Relaxed structures: P63mc ZnO(10-10) on Pnma YScO3(110)

3 cells of ZnO(10-10) on 1 of YScO3(110), with [0001] along [001]; the film is strained by +4.1% and +0.5% in the plane and −2.3% along its normal. The learned potential PET-MAD placed the film on the substrate, for up to three pairs of terminations. DFT then relaxed up to 6 Å on each side of the interface, with the rest of the substrate held and the rest of the film rigid, and the same atoms of each slab alone.

The strained slab of P63mc ZnO(10-10) alone (48 O and 48 Zn atoms), relaxed in r2SCAN+rVV10:
96
Lattice="5.4169 0 0 0 9.7409 0 0 0 33.6" pbc="T T F"
O 5.021 2.994 6.864
O 5.022 6.241 6.864
O 5.022 9.488 6.864
Zn 1.427 2.996 7.154
Zn 1.427 6.243 7.155
Zn 1.428 9.49 7.155
Zn 4.316 1.371 7.587
Zn 4.316 4.618 7.587
Zn 4.317 7.865 7.587
O 2.321 1.373 7.681
O 2.321 4.619 7.681
O 2.322 7.866 7.681
O 5.035 1.369 9.532
O 5.035 4.616 9.533
O 5.035 7.863 9.533
Zn 1.592 1.369 9.59
Zn 1.592 4.617 9.59
Zn 1.592 7.864 9.59
O 2.335 2.993 10.409
Zn 4.336 2.991 10.394
O 2.335 6.239 10.409
Zn 4.336 6.239 10.394
O 2.336 9.487 10.409
Zn 4.337 9.486 10.394
Zn 1.612 2.989 12.252
O 5.03 2.992 12.261
Zn 1.612 6.236 12.252
O 5.03 6.239 12.261
Zn 1.612 9.483 12.252
O 5.03 9.486 12.261
O 2.322 1.368 13.139
Zn 4.32 1.366 13.147
O 2.322 4.615 13.139
Zn 4.32 4.613 13.147
O 2.322 7.862 13.139
Zn 4.32 7.86 13.147
Zn 1.612 1.365 14.987
O 5.03 1.369 14.996
Zn 1.612 4.612 14.987
O 5.03 4.616 14.996
Zn 1.612 7.859 14.987
O 5.03 7.863 14.996
O 2.322 2.991 15.874
Zn 4.32 2.99 15.882
O 2.322 6.238 15.874
Zn 4.32 6.237 15.882
O 2.322 9.485 15.874
Zn 4.32 9.484 15.882
Zn 1.612 2.989 17.722
O 5.03 2.992 17.731
Zn 1.612 6.236 17.722
O 5.03 6.239 17.731
Zn 1.612 9.483 17.722
O 5.03 9.486 17.731
O 2.322 1.368 18.609
Zn 4.32 1.366 18.617
O 2.322 4.615 18.609
Zn 4.32 4.613 18.617
O 2.322 7.862 18.609
Zn 4.32 7.86 18.617
Zn 1.612 1.365 20.457
O 5.03 1.369 20.466
Zn 1.612 4.612 20.457
O 5.03 4.616 20.466
Zn 1.612 7.859 20.457
O 5.03 7.863 20.466
O 2.322 2.991 21.343
O 2.322 6.238 21.343
O 2.322 9.485 21.343
Zn 4.32 2.99 21.352
Zn 4.32 6.237 21.352
Zn 4.32 9.484 21.352
Zn 1.628 2.991 23.21
O 5.045 2.995 23.196
Zn 1.628 6.238 23.21
O 5.045 6.242 23.196
Zn 1.628 9.485 23.21
O 5.045 9.489 23.196
Zn 4.301 1.371 24.015
Zn 4.301 4.618 24.015
Zn 4.301 7.865 24.015
O 2.327 1.369 24.07
O 2.327 4.616 24.07
O 2.327 7.863 24.07
O 5.03 1.374 25.923
O 5.03 4.62 25.923
O 5.03 7.867 25.923
Zn 1.608 1.37 26.016
Zn 1.608 4.617 26.016
Zn 1.608 7.864 26.016
Zn 4.134 2.997 26.449
Zn 4.134 6.244 26.449
Zn 4.134 9.491 26.449
O 2.312 2.994 26.736
O 2.312 6.241 26.736
O 2.312 9.488 26.736

The interface (96 O, 16 Sc, 16 Y and 48 Zn atoms), relaxed in r2SCAN+rVV10:
176
Lattice="5.4169 0 0 0 9.7409 0 0 0 53.76" pbc="T T F"
Y 5.351 0.507 7.128
O 0.87 8.279 7.215
O 3.27 0.289 7.295
O 4.695 2.626 7.628
Sc 2.883 2.087 8.296
Sc 0.089 6.872 8.325
O 1.099 0.922 8.884
Y 2.494 8.783 9.003
O 2.053 3.748 9.081
O 4.571 5.413 9.409
O 1.664 6.723 9.46
O 4.662 8.279 9.521
Y 5.416 3.352 9.614
O 3.737 1.365 9.952
Sc 2.766 5.18 10.383
Sc 0 0.304 10.6
O 1.646 8.969 11.101
O 0.691 2.084 11.425
Y 0.113 6.918 11.386
O 3.753 3.736 11.603
O 1.099 4.944 11.713
O 3.413 6.603 11.909
Y 2.809 1.744 11.974
O 4.366 9.477 12.246
Sc 0 3.511 12.803
Sc 2.708 8.382 12.803
O 1.025 7.305 13.383
O 2.006 0.429 13.696
Y 2.606 5.322 13.666
O 4.392 2.051 13.913
O 1.683 3.296 14.007
O 4.715 4.917 14.224
Y 5.314 0.025 14.255
O 3.734 7.782 14.537
Sc 2.708 1.835 15.117
Sc 0 6.705 15.117
O 1.683 5.629 15.697
Y 0.102 3.646 15.98
O 0.702 8.494 16.01
O 3.734 0.374 16.227
O 1.025 1.619 16.321
O 3.41 3.241 16.538
Y 2.811 8.089 16.569
O 4.392 6.106 16.851
Sc 0 0.159 17.431
Sc 2.708 5.029 17.431
O 1.025 3.952 18.011
Y 2.606 1.969 18.294
O 2.006 6.817 18.324
O 4.392 8.439 18.541
O 1.683 9.684 18.635
O 4.715 1.565 18.852
Y 5.314 6.413 18.883
O 3.734 4.43 19.165
Sc 0 3.353 19.745
Sc 2.708 8.223 19.745
O 1.646 2.243 20.311
Y 0.089 0.262 20.561
O 0.714 5.138 20.642
O 3.816 6.8 20.849
O 1.067 8.011 20.985
O 3.39 9.652 21.121
Y 2.822 4.812 21.214
O 4.365 2.722 21.432
Sc 2.69 1.709 21.977
Sc 0.083 6.547 22.155
O 1.007 0.625 22.61
Y 2.66 8.389 22.91
O 2.012 3.497 22.995
O 4.46 5.008 23.058
O 1.91 6.3 23.167
Y 5.301 2.965 23.436
O 4.704 7.936 23.461
O 3.76 0.931 23.651
Sc 0.025 9.62 24.195
Sc 3.028 5.018 24.347
O 1.761 8.953 25.007
O 3.7 3.359 25.129
O 0.661 1.752 25.176
Y 2.785 1.367 25.512
O 3.927 5.707 26.446
O 4.26 9.042 26.627
Zn 0.817 8.81 26.741
Zn 0.348 5.623 26.937
Zn 0.337 2.324 26.966
Zn 3.4 7.375 27.306
O 3.917 2.154 27.389
Zn 3.325 4.002 27.375
O 1.28 4.014 27.469
O 1.402 7.129 27.544
O 1.538 0.667 27.691
Zn 3.513 0.409 28.076
O 4.14 7.249 29.272
Zn 0.723 4.007 29.434
O 4.151 4.088 29.354
Zn 0.716 7.233 29.424
Zn 0.816 0.741 29.529
O 4.282 0.677 29.791
O 1.501 2.419 30.309
Zn 3.518 2.453 30.279
O 1.454 5.626 30.307
Zn 3.456 5.655 30.284
O 1.486 8.799 30.329
Zn 3.458 8.723 30.392
Zn 0.761 2.368 32.165
O 4.18 2.372 32.174
Zn 0.761 5.615 32.165
O 4.18 5.619 32.174
Zn 0.761 8.862 32.165
O 4.18 8.866 32.174
O 1.471 0.747 33.052
Zn 3.469 0.746 33.06
O 1.471 3.994 33.052
Zn 3.469 3.993 33.06
O 1.471 7.241 33.052
Zn 3.469 7.24 33.06
Zn 0.761 0.745 34.9
O 4.18 0.748 34.909
Zn 0.761 3.992 34.9
O 4.18 3.995 34.909
Zn 0.761 7.239 34.9
O 4.18 7.242 34.909
O 1.471 2.371 35.786
Zn 3.469 2.369 35.795
O 1.471 5.618 35.786
Zn 3.469 5.616 35.795
O 1.471 8.865 35.786
Zn 3.469 8.863 35.795
Zn 0.761 2.368 37.635
O 4.18 2.372 37.644
Zn 0.761 5.615 37.635
O 4.18 5.619 37.644
Zn 0.761 8.862 37.635
O 4.18 8.866 37.644
O 1.471 0.747 38.521
Zn 3.469 0.746 38.53
O 1.471 3.994 38.521
Zn 3.469 3.993 38.53
O 1.471 7.241 38.521
Zn 3.469 7.24 38.53
Zn 0.761 0.745 40.37
O 4.18 0.748 40.379
Zn 0.761 3.992 40.37
O 4.18 3.995 40.379
Zn 0.761 7.239 40.37
O 4.18 7.242 40.379
O 1.471 2.371 41.256
Zn 3.469 2.369 41.265
O 1.471 5.618 41.256
Zn 3.469 5.616 41.265
O 1.471 8.865 41.256
Zn 3.469 8.863 41.265
Zn 0.777 2.371 43.123
O 4.194 2.374 43.109
Zn 0.777 5.618 43.123
O 4.194 5.621 43.109
Zn 0.777 8.865 43.123
O 4.194 8.868 43.109
Zn 3.45 0.75 43.927
Zn 3.45 3.998 43.927
Zn 3.45 7.244 43.927
O 1.476 0.749 43.983
O 1.476 3.995 43.983
O 1.476 7.242 43.983
O 4.179 0.753 45.836
O 4.179 4 45.836
O 4.179 7.247 45.836
Zn 0.757 0.749 45.929
Zn 0.757 3.996 45.929
Zn 0.757 7.243 45.929
Zn 3.283 2.376 46.361
Zn 3.283 5.623 46.361
Zn 3.283 8.87 46.361
O 1.461 2.374 46.649
O 1.461 5.621 46.649
O 1.461 8.868 46.649
